Relaxed structures from a DFT study of an O vacancy near the interface of amorphous HfO2 on amorphous InGa3Zn2O8

They can include metastable forms and reference structures, such as a clean host or a free molecule. Learned potentials proposed many of the starting structures, and made any amorphous part.

A periodic cell (Ga60Hf80In20O319Zn40, charge +2), relaxed in HSE06:
519
Lattice="11 11 0 -11 11 0 0 0 25.96" pbc="T T T"
O -4.677 8.391 0.011
Ga 0.889 4.842 0.168
Ga 0.887 15.829 0.191
O 0.664 1.338 0.379
O 0.672 12.332 0.382
Ga -9.177 9.347 0.565
Ga 1.828 9.355 0.557
O 4.536 5.735 0.693
O -6.693 10.99 0.659
O 4.314 10.985 0.651
O 0.522 8.08 0.835
O 4.539 16.738 0.755
O 0.55 19.043 0.827
O -0.695 5.837 0.927
O -7.532 8.462 0.919
O 3.469 8.454 0.879
O -0.717 16.821 0.939
Zn -6.214 12.888 0.999
Zn 4.786 12.885 1.008
In -1.231 2.451 1.101
In -1.224 13.434 1.103
O -3.255 9.965 1.297
O 7.703 9.973 1.278
O 1.852 5.51 1.649
O -3.796 5.856 1.718
Zn -3.683 11.849 1.692
Zn 7.306 11.859 1.693
O 1.845 16.503 1.669
O -3.799 16.851 1.678
Zn -3.899 7.971 1.791
Zn 7.088 7.964 1.767
In -1.191 9.8 1.831
In 9.778 9.825 1.822
O -9.963 10.365 1.938
O 1.058 10.366 1.942
Ga -6.492 9.779 2.096
Ga 4.514 9.782 2.09
Ga -9.585 12.292 2.134
Ga 1.423 12.288 2.137
O -4.757 13.619 2.131
O 6.239 13.625 2.15
Zn -5.269 15.577 2.081
Zn 5.724 15.583 2.102
O -7.835 13.03 2.182
O 3.17 13.026 2.189
Ga 0.528 6.765 2.256
Ga 0.53 17.769 2.266
O -1.965 18.799 2.313
O 0.601 3.028 2.384
In 3.482 6.774 2.419
O -1.961 7.776 2.356
O 0.61 14.03 2.377
O -1.631 11.854 2.464
O 9.345 11.869 2.466
O -2.085 14.721 2.541
Ga -2.092 16.607 2.514
In 3.477 17.772 2.462
O -2.081 3.733 2.555
Ga -2.093 5.62 2.556
Zn 2.637 3.848 2.696
Zn 2.644 14.843 2.71
O 5.226 8.085 2.842
O -5.769 8.085 2.865
O -5.221 11.054 2.966
O 5.778 11.061 2.983
O 1.738 7.85 3.127
O 1.729 18.854 3.149
O 4.238 4.942 3.355
O 4.238 15.925 3.386
O -0.391 5.792 3.539
O -7.659 10.173 3.468
O 3.351 10.166 3.469
O -0.403 16.794 3.537
Zn -3.428 13.859 3.622
Zn 7.569 13.877 3.633
Ga -9.494 9.666 3.72
Ga 1.519 9.651 3.723
Zn -6.955 12.009 3.71
Zn 4.059 12.008 3.714
Ga 0.168 4.066 3.88
Ga 0.169 15.071 3.869
O -0.701 9.643 3.977
O -0.723 20.656 3.966
O -9.838 11.762 4.072
O 1.17 11.754 4.065
O -2.796 6.056 4.32
O -2.822 17.076 4.255
O 1.904 4.289 4.549
In -1.951 7.97 4.5
Ga -4.254 10.66 4.454
Ga 6.739 10.669 4.478
In -0.918 11.792 4.495
In 10.075 11.798 4.5
In -1.969 18.98 4.466
O 1.897 15.29 4.56
Ga -5.554 7.899 4.716
Ga 5.42 7.907 4.702
O -3.901 8.9 4.681
O 7.078 8.902 4.673
O 3.469 6.936 4.882
O -2.99 11.991 4.913
O 8.01 11.989 4.944
O 3.475 17.924 4.89
O -0.746 2.969 5.035
O -0.749 13.965 5.01
Ga 3.454 5.095 5.144
O -4.407 14.592 5.065
O 6.607 14.588 5.098
Ga 3.453 16.081 5.16
O -7.33 12.967 5.274
O 3.682 12.97 5.276
Ga -3.8 16.225 5.503
Ga -3.791 5.215 5.566
O 1.602 9.321 5.582
O 1.591 20.328 5.573
O -5.104 6.467 5.73
O 5.885 6.465 5.696
O -5.146 11.256 5.947
O 5.859 11.249 5.988
In 1.895 12.25 5.991
In -9.119 12.285 6.012
Ga 2.752 8.05 6.134
Zn -5.956 13.943 6.138
Ga 2.761 19.074 6.107
Zn 5.062 13.925 6.158
O -6.432 8.732 6.334
O 4.561 8.72 6.348
O -1.295 18.932 6.427
O -1.289 7.919 6.463
O -0.214 11.334 6.55
O -0.226 0.344 6.557
Zn 0.001 9.334 6.687
Ga -3.592 12.143 6.734
Zn -0.004 20.344 6.68
Ga -0.576 3.42 6.803
O 4.058 4.563 6.821
Ga 7.419 12.138 6.769
Ga -0.563 14.426 6.772
O 4.063 15.553 6.836
Ga -6.279 10.428 7.098
Ga 4.729 10.402 7.13
O -3.082 16.237 7.222
O -0.479 16.174 7.249
O 1.028 2.661 7.32
O -3.101 5.226 7.303
O -0.506 5.164 7.304
O 1.037 13.648 7.273
Zn 5.637 7.24 7.402
Zn -5.349 7.277 7.423
O -7.999 11.033 7.379
O 3.011 11.033 7.387
O -4.729 13.349 7.55
O -1.945 13.364 7.516
O -1.949 2.355 7.567
Ga -1.929 6.653 7.631
O 6.285 13.349 7.586
Ga -1.91 17.65 7.583
O 2.013 7.461 7.709
O 2.038 18.498 7.696
O -2.735 10.808 7.756
O 8.26 10.779 7.784
O -3.628 7.709 8.245
O 7.365 7.673 8.241
Ga -1.135 11.699 8.156
Ga 9.866 11.668 8.182
Zn 0.912 16.965 8.179
Zn 0.897 5.918 8.251
O -5.267 10.468 8.613
In -3.362 14.652 8.595
In -3.342 3.634 8.691
O 0.378 9.818 8.677
O 5.737 10.437 8.655
Ga 4.225 15.722 8.747
O 0.39 20.835 8.668
Ga 4.182 4.701 8.755
Ga -3.612 9.486 8.836
O -6.473 6.716 8.902
O 4.506 6.677 8.875
Ga 7.412 9.441 8.869
Ga 2.176 10.346 8.883
Ga -8.825 10.395 8.897
Zn 1.867 13.624 8.922
Zn 1.756 2.7 9.031
O -0.871 6.922 9.229
Zn -5.595 12.611 9.208
Zn 5.421 12.593 9.223
O -7.262 13.93 9.181
O 3.787 13.946 9.202
O -0.818 17.952 9.162
Ga 2.821 18.462 9.435
Ga 2.812 7.416 9.452
O 2.355 16.543 9.531
O 2.326 5.497 9.586
O -7.593 9.238 9.635
O 3.43 9.2 9.586
O -5.008 15.674 9.564
O 5.992 15.689 9.587
Ga -0.341 8.675 9.99
O -9.082 11.829 9.971
O 1.933 11.793 9.955
O 9.839 12 10.007
O -1.101 12.084 9.983
Ga -0.303 19.721 10.008
O 8.909 9.306 10.132
O -2.117 9.399 10.101
O -3.862 13.121 10.052
O 7.139 13.091 10.098
In -4.741 6.69 10.239
In 6.276 6.679 10.184
O -2.128 15.243 10.252
O -2.21 4.201 10.494
O 6.371 8.845 10.503
O -4.664 8.885 10.495
O 1.306 7.858 10.604
O 1.178 14.236 10.619
Ga -1.481 16.927 10.594
O 1.297 18.836 10.626
O 1.028 3.203 10.742
Ga -1.522 5.911 10.712
Ga 4.825 9.944 10.673
Ga -6.199 9.965 10.728
O -6.242 11.782 10.814
O 4.754 11.769 10.824
Zn 0.457 11.302 11.041
Ga 8.265 11.963 11.016
Ga -2.691 12.094 11.008
Zn 0.432 0.472 11.094
O -2.91 6.936 11.202
Ga 1.813 15.931 11.246
O -2.894 17.854 11.198
In -7.784 13.028 11.29
In 3.22 13.049 11.271
Ga 1.757 4.853 11.363
Zn -3.768 14.606 11.459
Ga -3.119 8.9 11.629
Zn 7.152 14.501 11.585
O -0.088 16.328 11.64
O 3.418 4.048 11.745
O -0.071 5.417 11.692
Ga 7.905 8.805 11.692
In -0.618 14.066 11.659
O -0.047 9.525 11.84
O 3.376 15.07 11.808
O -5.951 6.664 11.949
O 5.02 6.69 11.856
O 0.041 20.621 11.862
In -0.808 3.202 12.041
O 7.656 10.672 12.168
O -3.379 10.848 12.158
O 4.454 9.463 12.403
O -2.469 13.4 12.358
Ga 4.667 5.073 12.517
Ga 1.05 8.028 12.503
O -6.508 9.509 12.472
O 8.229 13.099 12.532
Ga 1.067 19.098 12.522
O -0.122 12.163 12.643
Ga 4.629 16.059 12.627
O -0.192 1.279 12.716
O 2.038 6.348 12.835
O 2.082 17.343 12.814
O -4.839 15.083 12.916
O -8.418 11.986 12.968
O 2.602 12.055 12.963
O 6.058 14.991 13.014
Zn -5.394 8.109 13.202
Zn 5.591 8.105 13.151
O -3.5 8.428 13.336
O 0.762 14.613 13.305
O 1.079 3.697 13.35
O 7.51 8.228 13.39
Zn -0.798 10.459 13.379
Zn 10.242 10.467 13.42
O -0.448 18.401 13.424
O -0.484 7.422 13.498
Zn 3.302 10.328 13.569
O -1.514 4.361 13.711
Zn -7.676 10.314 13.684
Hf 0.299 16.523 13.778
Hf 0.178 5.517 13.889
Hf 7.254 11.81 14.035
O 2.015 8.656 14.059
Hf -3.893 11.622 14.082
O 2.04 19.654 14.099
Hf 1.252 1.9 14.171
Hf 1.201 12.828 14.185
O 4.255 5.214 14.371
Zn -2.17 7.589 14.445
Zn -2.249 18.177 14.395
O -5.597 12.841 14.452
O 4.236 16.227 14.485
Hf 3.122 6.932 14.68
O -2.235 10.59 14.66
O 8.783 10.656 14.668
O -1.487 16.244 14.655
Hf 3.142 17.966 14.735
O 5.466 12.88 14.804
Hf -5.396 14.835 14.943
O -6.124 7.943 15
O 4.912 7.87 14.959
O -10.544 10.949 15.102
O 0.409 10.962 15.114
Hf 5.664 14.896 15.1
O 6.101 10.481 15.221
O -0.386 2.378 15.34
O 1.663 5.678 15.342
O -4.99 10.546 15.345
O -0.481 13.366 15.317
O -3.016 12.999 15.351
O 8.093 13.056 15.39
O 1.504 16.805 15.353
O 3.122 10.645 15.481
O 2.446 13.609 15.534
O -3.738 4.922 15.618
O -7.811 10.589 15.627
Hf -1.843 3.926 15.725
O -0.859 5.759 15.71
O -8.442 13.3 15.664
O -3.9 15.768 15.797
Hf -1.948 14.752 15.888
O -3.047 7.829 16.131
Hf -1.356 11.753 16.054
Hf 9.695 11.806 16.078
Hf -9.527 9.538 16.221
Hf 1.487 9.49 16.159
Hf -6.48 12.05 16.174
O -3.033 18.562 16.237
Hf 4.708 11.608 16.264
Hf 6.216 8.735 16.352
Hf -4.847 8.774 16.49
O 2.664 7.718 16.571
O -0.031 8.056 16.702
O -6.111 14.219 16.691
O 2.665 18.653 16.651
O -0.078 18.891 16.659
O 0.155 15.147 17.029
O 0.14 3.931 17.137
Hf 0.699 6.142 17.062
O 5.348 14.91 17.092
Hf 1.963 14.08 17.339
Hf 0.962 17.255 17.274
Hf 1.964 3.018 17.418
O 10.275 10.29 17.424
O -5.508 7.088 17.548
O -0.884 10.358 17.476
O 5.504 7.238 17.597
O 4.882 9.784 17.589
O -5.051 12.052 17.622
O -2.468 4.221 17.666
Hf -1.854 8.416 17.744
O 6.071 12.174 17.657
O -2.299 15.477 17.663
Hf -3.951 16.789 17.675
Hf -4.11 5.506 17.764
O 7.54 9.66 17.802
O -1.551 12.902 17.798
Hf -1.795 19.446 17.758
O -1.539 1.728 17.891
O -3.48 9.645 17.879
O 2.162 10.049 17.897
O 3.549 12.785 17.872
O 2.298 4.928 18.031
O -6.022 9.588 18.029
O -8.871 9.968 17.989
O -7.523 12.705 18.03
O 2.396 15.912 18.102
Hf 3.662 8.102 18.397
Hf -7.264 8.011 18.483
O 0.989 12.742 18.494
O 1.006 1.626 18.56
O -2.753 6.777 18.663
Hf -5.672 13.736 18.737
Hf 5.336 13.774 18.833
O -2.677 17.883 18.779
Hf -0.916 3.556 18.879
O -0.214 5.719 18.896
Hf -0.818 14.659 18.891
O -4.897 15.622 18.892
O 1.681 7.544 19.018
O -0.136 16.731 18.965
O 1.721 18.436 19.03
Hf -4.531 10.875 19.25
Hf 6.579 10.962 19.246
Hf 10.24 11.362 19.197
Hf -0.869 11.464 19.173
Hf 2.74 11.434 19.328
Hf -8.252 11.362 19.419
O 6.191 15.645 19.443
O -0.875 8.368 19.548
O -0.761 19.427 19.53
O 3.855 6.465 19.695
O -4.014 13.049 19.769
O 6.999 13.019 19.836
O 3.91 17.438 19.775
Hf 1.785 5.647 19.924
O 3.428 9.453 20.021
O -6.286 11.872 20.046
O 4.705 11.909 19.972
O -7.691 9.355 20.146
O 8.496 10.732 20.072
O -2.549 10.773 20.091
O 0.788 10.768 20.145
Hf 1.867 16.586 20.062
O 0.839 3.825 20.219
O -2.075 15.492 20.223
O -2.074 4.455 20.271
O -10.137 10.75 20.29
O 0.862 14.824 20.279
O -1.044 2.004 20.433
Hf -1.533 6.441 20.432
O -1.074 13.088 20.423
O -6.639 14.434 20.415
O 4.219 14.421 20.445
Hf 0.903 8.754 20.531
Hf -1.471 17.458 20.482
Hf 1.018 19.74 20.58
O 6.234 9.743 20.905
O -4.789 9.71 20.959
O -8.548 12.615 21.108
O 2.408 12.553 21.098
Hf 4.687 5.327 21.213
Hf 4.81 16.281 21.239
O 0.412 6.76 21.276
O -2.893 7.658 21.332
Hf -3.335 14.219 21.255
Hf 7.635 14.249 21.293
O 0.477 17.745 21.32
O -2.856 18.671 21.331
Hf 0.627 2.253 21.507
Hf 0.602 13.222 21.538
O 2.653 5.548 21.754
Hf 4.44 9.043 21.837
Hf -2.83 9.605 21.802
Hf 8.191 9.607 21.806
O -4.342 15.919 21.776
Hf -6.558 9.012 21.917
O -0.667 9.437 21.945
O 2.726 16.563 21.85
O -4.311 4.893 22.008
O 5.327 7.172 22.006
Hf -6.71 12.986 21.991
Hf 4.251 12.987 22.014
O -0.648 20.409 21.96
O -5.654 7.151 22.059
O 2.333 8.415 22.061
O 2.337 19.411 22.193
O -1.841 5.689 22.481
O -6.718 10.944 22.537
O 4.283 10.946 22.513
O -4.71 13.149 22.497
O 6.252 13.132 22.506
O -1.857 16.659 22.453
O -2.274 2.779 22.922
O -2.25 13.785 22.909
O 4.302 14.943 22.926
O -6.725 14.962 22.888
Hf -3.746 17.661 22.912
Hf -3.719 6.675 22.973
O 0.503 3.443 23.094
Hf 1.664 6.773 23.073
O 0.519 14.441 23.102
O 0.488 0.91 23.219
O 0.478 11.912 23.224
Hf 1.68 17.759 23.153
O 7.21 8.698 23.443
O -3.776 8.714 23.471
O -2.271 10.733 23.48
O 8.739 10.714 23.488
Hf -1.295 4.333 23.837
Hf -0.285 10.135 23.761
Hf -1.299 15.339 23.849
Hf -0.268 21.13 23.766
O 0.401 8.202 23.977
O -6.688 8.911 24.042
O 4.292 8.909 23.99
O -7.795 12.701 24.019
O 3.199 12.686 23.997
O 0.38 19.186 24.012
O 5.822 5.942 24.42
O 3.138 6.347 24.376
Hf -3.865 13.199 24.41
Hf 7.124 13.211 24.415
O 0.339 5.778 24.485
O -5.177 5.954 24.493
O 0.325 16.767 24.514
O 3.138 17.352 24.465
Hf 3.961 10.839 24.553
Hf -7.045 10.855 24.57
Hf 1.304 2.166 24.66
O -2.512 6.648 24.747
O -4.881 11.306 24.695
O 6.117 11.297 24.683
Hf 1.311 13.168 24.671
O -2.508 17.62 24.694
Hf 4.169 4.466 24.782
Hf 4.184 15.48 24.808
O -2.948 3.958 25.002
O -9.055 10.284 24.964
O 1.95 10.293 24.957
O -2.953 14.953 24.992
Hf -3.46 9.939 25.134
Hf 7.527 9.925 25.119
Hf 4.661 7.442 25.333
Hf -0.768 7.341 25.387
Hf -6.326 7.449 25.395
O -5.551 13.996 25.394
O 5.445 13.993 25.418
Hf -0.796 18.339 25.412
O -0.299 3.486 25.515
O 2.351 3.818 25.452
O -1.354 9.406 25.495
O -0.3 14.476 25.517
O 2.358 14.81 25.465
O -1.362 20.405 25.517
Zn -3.732 5.496 25.818
Zn -3.756 16.506 25.776
O 6.319 8.362 25.933
O -2.744 12.318 25.884
O 8.245 12.335 25.886
